Relaxed structures: P63/mmc Mg(0001) on P-62m NaO(0001)

8 cells of Mg(0001) on 2 of NaO(0001), with [11-20] along [2-1-10]; the film is strained by −2.8% and −2.8% in the plane and +1.4% along its normal. The learned potential PET-MAD placed the film on the substrate, for up to three pairs of terminations. DFT then relaxed up to 6 Å on each side of the interface, with the rest of the substrate held and the rest of the film rigid, and the same atoms of each slab alone.

The interface (Mg40Na60O60), relaxed in r2SCAN+rVV10:
160
Lattice="-3.0528 5.2875 0 -9.1583 -5.2875 0 0 0 50.4" pbc="T T F"
O -3.044 1.196 7.153
Na -4.693 2.558 7.225
Na -4.349 -0.471 7.961
Na -1.245 0.323 8.011
O -6.578 2.723 8.36
O -3.129 1.489 8.664
O -5.566 3.768 8.83
O -11.644 0.153 9.369
O -6.265 -0.589 9.453
Na -2.325 3.287 9.929
Na -5.131 1.828 9.965
Na -7.954 -3.22 10.206
Na -4.768 -2.018 10.215
Na -8.266 0.035 10.159
Na -2.371 0.016 10.375
O -0.053 0.082 10.773
O -6.048 -0.063 10.878
O -9.149 -1.73 11.462
O -9.114 1.743 11.499
O -3.089 1.781 11.61
O -6.093 3.515 11.692
Na -10.424 -0.017 12.241
Na -10.074 -3.655 12.299
Na -6.98 -1.586 12.317
Na -4.289 0 12.397
Na -6.983 1.558 12.375
Na -3.971 3.702 12.356
O -9.137 -1.74 13.002
O -9.156 1.736 13.034
O -3.047 1.772 13.14
O -3.07 -1.772 13.219
O -6.106 0 13.787
O 0 0 13.787
Na -8.041 -3.353 14.549
Na -4.989 -1.935 14.549
Na -8.339 0 14.549
Na -2.234 0 14.549
Na -4.989 1.934 14.549
Na -1.936 3.353 14.549
O -6.106 0 15.311
O 0 0 15.311
O -6.105 -3.525 15.977
O -9.158 -1.762 15.977
O -3.053 -1.763 15.977
O -3.053 1.762 15.977
Na -7.022 -1.587 16.749
Na -10.379 0 16.749
Na -4.273 0 16.749
Na -7.022 1.587 16.749
Na -0.916 1.587 16.749
Na -3.969 3.701 16.749
O -6.105 -3.525 17.521
O -9.158 -1.762 17.521
O -3.053 -1.763 17.521
O -3.053 1.762 17.521
O -6.106 0 18.187
O 0 0 18.187
Na -8.041 -3.353 18.949
Na -4.989 -1.935 18.949
Na -8.339 0 18.949
Na -2.234 0 18.949
Na -4.989 1.934 18.949
Na -1.936 3.353 18.949
O -6.106 0 19.711
O 0 0 19.711
O -6.105 -3.525 20.377
O -9.158 -1.762 20.377
O -3.053 -1.763 20.377
O -3.053 1.762 20.377
Na -7.022 -1.587 21.149
Na -10.379 0 21.149
Na -4.273 0 21.149
Na -7.022 1.587 21.149
Na -0.916 1.587 21.149
Na -3.969 3.701 21.149
O -6.105 -3.525 21.921
O -9.158 -1.762 21.921
O -3.053 -1.763 21.921
O -3.053 1.762 21.921
O -6.106 0 22.587
O 0 0 22.587
Na -8.041 -3.353 23.349
Na -4.989 -1.935 23.349
Na -8.339 0 23.349
Na -2.234 0 23.349
Na -4.989 1.934 23.349
Na -1.936 3.353 23.349
O -6.106 0 24.111
O 0 0 24.111
O -9.175 -1.753 24.708
O -6.106 -3.493 24.784
O -3.063 1.724 24.876
O -6.071 3.493 24.929
Na -10.048 -3.693 25.526
Na -10.358 0.032 25.542
Na -7.06 -1.575 25.553
Na -4.283 -0.063 25.589
Na -7.061 1.563 25.578
Na -3.912 3.713 25.577
O -9.173 -1.74 26.244
O -6.128 -3.497 26.325
O -3.009 1.729 26.414
O -6.088 3.507 26.476
O -9.123 -5.266 26.906
O -6.146 -0.007 26.994
Na -4.926 1.85 27.574
Na -8.255 -3.29 27.816
Na -5.16 -2.006 27.809
Na -10.943 -1.854 27.757
Na -2.108 0.014 27.806
Na -8.354 0.066 27.903
O -3.074 5.178 28.418
O -5.9 0.061 28.495
O -9.2 -1.74 29.221
O -8.812 1.827 29.554
Na -10.489 0.11 29.791
Na -6.981 -1.526 29.916
Na -6.583 1.588 30.001
Mg -9.553 -2.24 31.027
Mg -9.027 1.635 31.481
O -7.84 -2.898 31.909
O -9.514 -0.301 31.947
Mg -2.052 0.519 32.501
Mg -3.575 3.133 32.507
Mg -5.249 0.444 32.788
Mg -11.115 0.577 32.834
Mg -6.622 3.199 32.765
Mg -7.978 -1.151 32.949
Mg -8.182 2.24 35.187
Mg -1.932 2.333 35.156
Mg -3.527 -0.336 35.314
Mg -5.049 2.296 35.323
Mg -3.516 4.942 35.273
Mg -8.106 -2.998 35.525
Mg -9.632 -0.352 35.519
Mg -6.599 -0.368 35.488
Mg -9.641 -2.119 38.017
Mg -6.589 -2.119 38.017
Mg -11.168 0.525 38.017
Mg -8.115 0.525 38.017
Mg -5.062 0.525 38.017
Mg -2.01 0.525 38.017
Mg -6.589 3.169 38.017
Mg -3.536 3.169 38.017
Mg -8.115 -3.002 40.644
Mg -9.641 -0.359 40.644
Mg -6.588 -0.359 40.644
Mg -3.536 -0.359 40.644
Mg -8.115 2.285 40.644
Mg -5.062 2.285 40.644
Mg -2.009 2.285 40.644
Mg -3.536 4.929 40.644
Mg -9.643 -2.119 43.295
Mg -6.59 -2.119 43.295
Mg -11.169 0.525 43.295
Mg -8.116 0.525 43.295
Mg -5.063 0.525 43.295
Mg -2.011 0.525 43.295
Mg -6.59 3.169 43.295
Mg -3.537 3.169 43.295

The strained slab of P63/mmc Mg(0001) alone (Mg40), relaxed in r2SCAN+rVV10:
40
Lattice="-3.0528 5.2875 0 -9.1583 -5.2875 0 0 0 24" pbc="T T F"
Mg -9.651 -2.148 6.73
Mg -6.596 -2.144 6.729
Mg -11.173 0.498 6.729
Mg -8.119 0.501 6.73
Mg -5.07 0.497 6.725
Mg -2.016 0.497 6.728
Mg -6.595 3.142 6.73
Mg -3.543 3.141 6.729
Mg -8.12 -3.025 9.378
Mg -9.648 -0.382 9.377
Mg -6.594 -0.382 9.378
Mg -3.543 -0.381 9.379
Mg -8.119 2.261 9.381
Mg -5.07 2.262 9.376
Mg -2.015 2.26 9.378
Mg -3.544 4.906 9.379
Mg -9.646 -2.145 11.997
Mg -6.593 -2.145 11.997
Mg -11.172 0.498 11.997
Mg -8.12 0.498 11.997
Mg -5.067 0.498 11.997
Mg -2.014 0.498 11.997
Mg -6.593 3.142 11.997
Mg -3.541 3.142 11.997
Mg -8.119 -3.029 14.624
Mg -9.646 -0.385 14.624
Mg -6.593 -0.385 14.624
Mg -3.54 -0.385 14.624
Mg -8.119 2.259 14.624
Mg -5.067 2.259 14.624
Mg -2.014 2.259 14.624
Mg -3.54 4.902 14.624
Mg -9.647 -2.145 17.275
Mg -6.595 -2.145 17.275
Mg -11.174 0.498 17.275
Mg -8.121 0.498 17.275
Mg -5.068 0.498 17.275
Mg -2.015 0.498 17.275
Mg -6.595 3.142 17.275
Mg -3.542 3.142 17.275
